Relaxed structures: Cmc21 BaMgF4(010) on Pn-3m Cu2O(110)

1 cell of BaMgF4(010) on 1 of Cu2O(110), with [100] along [001]; the film is strained by +4.0% and +3.2% in the plane and −2.3% along its normal. The learned potential PET-MAD placed the film on the substrate, for up to three pairs of terminations. DFT then relaxed up to 6 Å on each side of the interface, with the rest of the substrate held and the rest of the film rigid, and the same atoms of each slab alone.

The interface (6 Ba, 32 Cu, 24 F, 6 Mg and 16 O atoms), relaxed in r2SCAN+rVV10:
84
Lattice="4.2398 0 0 0 5.996 0 0 0 57.6" pbc="T T F"
Cu 1.817 3.002 7.172
O 0.049 3.002 7.825
O 2.245 0.005 7.854
Cu 3.363 1.411 7.983
Cu 3.365 4.595 7.987
Cu 1.143 0.005 9.301
Cu 0.923 2.997 9.488
O 0.05 0.005 10.801
Cu 3.24 1.518 10.844
Cu 3.244 4.486 10.839
O 2.153 3.004 10.868
Cu 1.06 0 12.323
Cu 1.06 2.998 12.323
O 2.12 0 13.822
Cu 3.18 1.499 13.822
O 0 2.998 13.822
Cu 3.18 4.497 13.822
Cu 1.06 0 15.321
Cu 1.06 2.998 15.321
O 0 0 16.82
Cu 3.18 1.499 16.82
O 2.12 2.998 16.82
Cu 3.18 4.497 16.82
Cu 1.06 0 18.319
Cu 1.06 2.998 18.319
O 2.12 0 19.818
Cu 3.18 1.499 19.818
O 0 2.998 19.818
Cu 3.18 4.497 19.818
Cu 1.06 0 21.317
Cu 1.06 2.998 21.317
O 0 0 22.816
Cu 3.18 1.499 22.816
O 2.12 2.998 22.816
Cu 3.18 4.497 22.816
Cu 1.06 0 24.315
Cu 1.06 2.998 24.315
Cu 3.225 1.503 25.785
O 0.052 2.999 25.845
Cu 3.228 4.494 25.774
O 2.166 5.994 25.766
Cu 0.95 5.955 27.147
Cu 0.963 3.003 27.461
Cu 3.062 1.6 28.489
O 4.05 5.982 28.606
Cu 2.975 4.468 28.655
O 1.934 2.998 29.02
Cu 1.31 0.186 29.662
F 2.544 0.902 30.956
Ba 0.684 2.787 31.588
F 2.795 4.24 31.606
Mg 2.773 5.905 32.607
F 0.612 5.995 32.701
F 2.769 1.786 33.348
F 2.745 4.798 34.178
F 0.643 2.995 34.797
Mg 2.765 2.9 34.96
Ba 0.642 5.645 35.824
F 2.765 1.314 36.118
F 2.766 4.079 36.529
F 0.647 1.081 37.978
F 0.645 4.313 38.39
Ba 2.767 2.664 38.706
Mg 0.647 5.893 39.519
F 2.767 5.97 39.68
F 0.646 1.721 40.403
F 0.648 4.72 41.061
F 2.767 2.97 41.783
Mg 0.646 2.896 41.944
Ba 2.767 5.663 42.754
F 0.645 1.314 43.073
F 0.646 4.079 43.484
F 2.767 1.081 44.934
F 2.765 4.313 45.345
Ba 0.647 2.664 45.661
Mg 2.768 5.892 46.484
F 0.648 5.967 46.668
F 2.765 1.72 47.382
F 2.767 4.657 47.987
F 0.645 2.928 48.823
Mg 2.766 2.833 49.031
Ba 0.644 5.599 49.59
F 2.766 1.143 49.984
F 2.764 4.159 50.453

The strained slab of Cmc21 BaMgF4(010) alone (6 Ba, 24 F and 6 Mg atoms), relaxed in r2SCAN+rVV10:
36
Lattice="4.2398 0 0 0 5.996 0 0 0 33.6" pbc="T T F"
F 2.779 1.149 7.077
F 2.78 4.129 7.542
Ba 0.657 2.589 7.942
Mg 2.78 5.818 8.496
F 0.66 5.913 8.707
F 2.781 1.644 9.546
F 2.78 4.704 10.144
F 0.661 2.955 10.858
Mg 2.782 2.881 11.05
Ba 0.66 5.656 11.846
F 2.781 1.302 12.187
F 2.782 4.067 12.598
F 0.663 1.069 14.048
F 0.661 4.301 14.459
Ba 2.783 2.652 14.775
Mg 0.662 5.881 15.588
F 2.783 5.958 15.749
F 0.662 1.709 16.473
F 0.664 4.708 17.13
F 2.782 2.958 17.852
Mg 0.662 2.884 18.013
Ba 2.783 5.652 18.824
F 0.661 1.302 19.143
F 0.662 4.067 19.554
F 2.783 1.069 21.003
F 2.781 4.301 21.415
Ba 0.663 2.652 21.731
Mg 2.784 5.88 22.554
F 0.664 5.955 22.738
F 2.781 1.709 23.451
F 2.782 4.646 24.057
F 0.661 2.916 24.893
Mg 2.782 2.821 25.1
Ba 0.66 5.587 25.66
F 2.782 1.131 26.054
F 2.78 4.147 26.523
